Relaxed structures: P42/mnm TiO2(100) on C2/m Zn2V2O7(110)

4 cells of TiO2(100) on 2 of Zn2V2O7(110), with [01-1] along [1-10]; the film is strained by +0.9% and −4.5% in the plane and +2.5% along its normal. The learned potential PET-MAD placed the film on the substrate, for up to three pairs of terminations. DFT then relaxed up to 6 Å on each side of the interface, with the rest of the substrate held and the rest of the film rigid, and the same atoms of each slab alone.

The interface (120 O, 32 Ti, 16 V and 16 Zn atoms), relaxed in r2SCAN+rVV10:
184
Lattice="-0.7805 5.263 0 -9.9352 0 0 0 0 51.84" pbc="T T F"
O -5.364 2.389 6.585
O -0.397 2.389 6.585
O -7.232 0.078 6.717
O -2.264 0.078 6.717
Zn -8.936 3.667 7.226
Zn -3.969 3.667 7.226
V -6.466 1.421 7.44
V -1.498 1.421 7.44
O -7.625 2.457 8.194
O -2.657 2.457 8.194
O -5.518 0.749 8.756
O -0.551 0.749 8.756
O -9.555 3.949 9.079
O -4.587 3.949 9.079
V -10.484 5.051 9.965
V -5.516 5.051 9.965
Zn -8.112 2.77 10.222
Zn -3.144 2.77 10.222
O -8.781 0.965 10.768
O -3.814 0.965 10.768
O -6.872 4.314 10.799
O -1.905 4.314 10.799
O -9.359 3.763 11.627
O -4.392 3.763 11.627
O -6.622 1.865 11.765
O -1.654 1.865 11.765
Zn -7.309 0.043 12.173
Zn -2.341 0.043 12.173
V -5.703 3.072 12.533
V -0.735 3.072 12.533
O -6.622 4.16 13.462
O -1.654 4.16 13.462
O -9.793 2.174 13.748
O -4.825 2.174 13.748
O -7.997 0.188 14.034
O -3.029 0.188 14.034
V -8.915 1.276 14.963
V -3.948 1.276 14.963
Zn -7.309 4.305 15.323
Zn -2.341 4.305 15.323
O -7.997 2.483 15.73
O -3.029 2.483 15.73
O -5.273 0.594 15.886
O -0.305 0.594 15.886
O -7.784 0.036 16.641
O -2.817 0.036 16.641
O -5.841 3.41 16.797
O -0.874 3.41 16.797
Zn -6.529 1.587 17.204
Zn -1.561 1.587 17.204
V -9.89 4.617 17.564
V -4.923 4.617 17.564
O -5.061 0.442 18.493
O -0.093 0.442 18.493
O -9.012 3.719 18.779
O -4.045 3.719 18.779
O -7.216 1.733 19.066
O -2.249 1.733 19.066
V -8.135 2.821 19.994
V -3.167 2.821 19.994
Zn -5.748 0.587 20.354
Zn -0.78 0.587 20.354
O -9.457 2.13 20.831
O -4.528 2.192 20.831
O -7.185 3.933 20.85
O -2.204 3.981 20.802
O -1.954 1.475 21.773
O -5.111 5.079 21.776
O -6.927 1.357 21.893
O -9.97 4.962 21.888
Zn -0.778 3.133 22.191
Zn -5.678 3.185 22.204
V -3.345 0.899 22.668
V -8.286 0.805 22.781
O -4.019 2.299 23.339
O -9.205 2.136 23.366
O -3.524 5.061 23.873
O -6.459 3.218 24.09
O -1.293 3.643 24.235
O -8.61 5.164 24.248
O -5.192 0.546 24.643
V -7.043 4.608 24.916
Zn -9.893 2.465 25.1
V -2.365 4.595 25.142
Zn -4.995 2.388 25.208
O -0.995 0.858 25.392
O -3.761 3.575 26.048
O -6.975 4.336 26.589
O -9.248 2.765 26.84
O -6.364 1.738 26.955
O -1.671 4.255 27
O -3.717 0.557 27.17
Ti -5.399 0.377 27.826
Ti -3.592 4.295 27.8
Ti -7.964 1.849 27.958
Ti -0.818 3.046 28.105
O -2.604 2.723 28.723
O -5.221 4.001 28.7
O -7.255 0.255 28.783
O -9.795 1.448 28.798
O -7.541 2.907 29.34
O -2.155 0.133 29.384
O -10.206 4.104 29.443
O -4.911 1.435 29.45
Ti -3.132 1.59 30.161
Ti -0.462 0.435 30.258
Ti -5.7 2.998 30.276
Ti -8.422 4.433 30.293
O -8.636 0.532 31.145
O -1.397 1.842 31.103
O -4.037 3.152 31.093
O -6.705 4.484 31.104
O -3.658 0.521 31.741
O -6.344 1.85 31.732
O -9.009 3.166 31.735
O -1.758 4.475 31.755
Ti -5.39 0.384 32.605
Ti -8.069 1.7 32.605
Ti -0.813 3.016 32.605
Ti -3.492 4.331 32.605
O -7.122 0.231 33.483
O -9.801 1.547 33.483
O -2.545 2.863 33.483
O -5.223 4.178 33.483
O -2.153 0.229 34.079
O -4.832 1.544 34.079
O -7.511 2.86 34.079
O -10.19 4.176 34.079
Ti -0.422 0.384 34.955
Ti -3.101 1.7 34.955
Ti -5.78 3.015 34.955
Ti -8.459 4.331 34.955
O -8.624 0.536 35.834
O -1.368 1.852 35.834
O -4.047 3.168 35.834
O -6.726 4.483 35.834
O -3.659 0.538 36.428
O -6.338 1.854 36.428
O -9.016 3.169 36.428
O -1.76 4.485 36.428
Ti -5.39 0.384 37.306
Ti -8.069 1.7 37.306
Ti -0.813 3.016 37.306
Ti -3.492 4.331 37.306
O -7.122 0.231 38.184
O -9.801 1.547 38.184
O -2.545 2.863 38.184
O -5.223 4.178 38.184
O -2.153 0.229 38.78
O -4.832 1.544 38.78
O -7.511 2.86 38.78
O -10.19 4.176 38.78
Ti -0.422 0.384 39.657
Ti -3.101 1.7 39.657
Ti -5.78 3.015 39.657
Ti -8.459 4.331 39.657
O -8.638 0.501 40.532
O -1.381 1.817 40.532
O -4.06 3.133 40.532
O -6.739 4.449 40.532
O -3.669 0.504 41.158
O -6.348 1.82 41.158
O -9.027 3.136 41.158
O -1.77 4.451 41.158
Ti -5.366 0.409 42.02
Ti -8.045 1.724 42.02
Ti -0.789 3.04 42.02
Ti -3.468 4.356 42.02
O -7.173 0.129 42.86
O -9.852 1.445 42.86
O -2.595 2.76 42.86
O -5.274 4.076 42.86
O -2.247 0.042 43.55
O -4.926 1.357 43.55
O -7.605 2.673 43.55
O -10.284 3.989 43.55
Ti -0.387 0.457 44.313
Ti -3.065 1.773 44.313
Ti -5.745 3.089 44.313
Ti -8.423 4.404 44.313
O -8.74 0.287 45.254
O -1.484 1.603 45.254
O -4.162 2.919 45.254
O -6.841 4.234 45.254

The strained slab of P42/mnm TiO2(100) alone (64 O and 32 Ti atoms), relaxed in r2SCAN+rVV10:
96
Lattice="-0.7805 5.263 0 -9.9352 0 0 0 0 32" pbc="T T F"
O -3.769 0.296 6.878
O -6.448 1.613 6.879
O -9.127 2.928 6.878
O -1.871 4.243 6.878
Ti -5.354 0.465 7.816
Ti -8.032 1.78 7.816
Ti -0.776 3.096 7.816
Ti -3.455 4.412 7.816
O -7.206 0.05 8.584
O -9.885 1.366 8.584
O -2.628 2.681 8.584
O -5.307 3.997 8.585
O -2.205 0.128 9.284
O -4.884 1.444 9.284
O -7.563 2.76 9.284
O -10.242 4.076 9.283
Ti -0.411 0.415 10.108
Ti -3.09 1.731 10.108
Ti -5.768 3.047 10.108
Ti -8.448 4.362 10.108
O -8.63 0.52 10.969
O -1.374 1.836 10.97
O -4.053 3.151 10.97
O -6.732 4.468 10.97
O -3.663 0.518 11.608
O -6.342 1.834 11.608
O -9.021 3.15 11.608
O -1.764 4.466 11.608
Ti -5.389 0.387 12.474
Ti -8.068 1.703 12.474
Ti -0.812 3.018 12.474
Ti -3.491 4.334 12.474
O -7.121 0.234 13.352
O -9.8 1.55 13.352
O -2.544 2.865 13.352
O -5.223 4.181 13.352
O -2.152 0.231 13.948
O -4.832 1.547 13.948
O -7.51 2.863 13.948
O -10.189 4.179 13.948
Ti -0.421 0.387 14.824
Ti -3.1 1.702 14.824
Ti -5.779 3.018 14.824
Ti -8.458 4.334 14.824
O -8.624 0.539 15.703
O -1.367 1.854 15.703
O -4.046 3.17 15.703
O -6.725 4.486 15.703
O -3.658 0.54 16.297
O -6.337 1.856 16.297
O -9.016 3.172 16.297
O -1.759 4.488 16.297
Ti -5.389 0.387 17.175
Ti -8.068 1.703 17.175
Ti -0.812 3.018 17.175
Ti -3.491 4.334 17.175
O -7.121 0.234 18.053
O -9.8 1.55 18.053
O -2.544 2.865 18.053
O -5.223 4.181 18.053
O -2.152 0.231 18.649
O -4.832 1.547 18.649
O -7.51 2.863 18.649
O -10.189 4.179 18.649
Ti -0.421 0.387 19.526
Ti -3.1 1.702 19.526
Ti -5.779 3.018 19.526
Ti -8.458 4.334 19.526
O -8.637 0.504 20.401
O -1.381 1.82 20.401
O -4.059 3.136 20.401
O -6.739 4.451 20.401
O -3.668 0.507 21.027
O -6.347 1.823 21.027
O -9.026 3.138 21.027
O -1.77 4.454 21.027
Ti -5.365 0.411 21.889
Ti -8.044 1.727 21.889
Ti -0.788 3.043 21.889
Ti -3.467 4.359 21.889
O -7.172 0.132 22.729
O -9.851 1.447 22.729
O -2.594 2.763 22.729
O -5.274 4.079 22.729
O -2.246 0.044 23.419
O -4.925 1.36 23.419
O -7.604 2.676 23.419
O -10.283 3.991 23.419
Ti -0.386 0.46 24.182
Ti -3.065 1.776 24.182
Ti -5.744 3.091 24.182
Ti -8.423 4.407 24.182
O -8.739 0.29 25.123
O -1.483 1.606 25.123
O -4.162 2.921 25.123
O -6.841 4.237 25.123
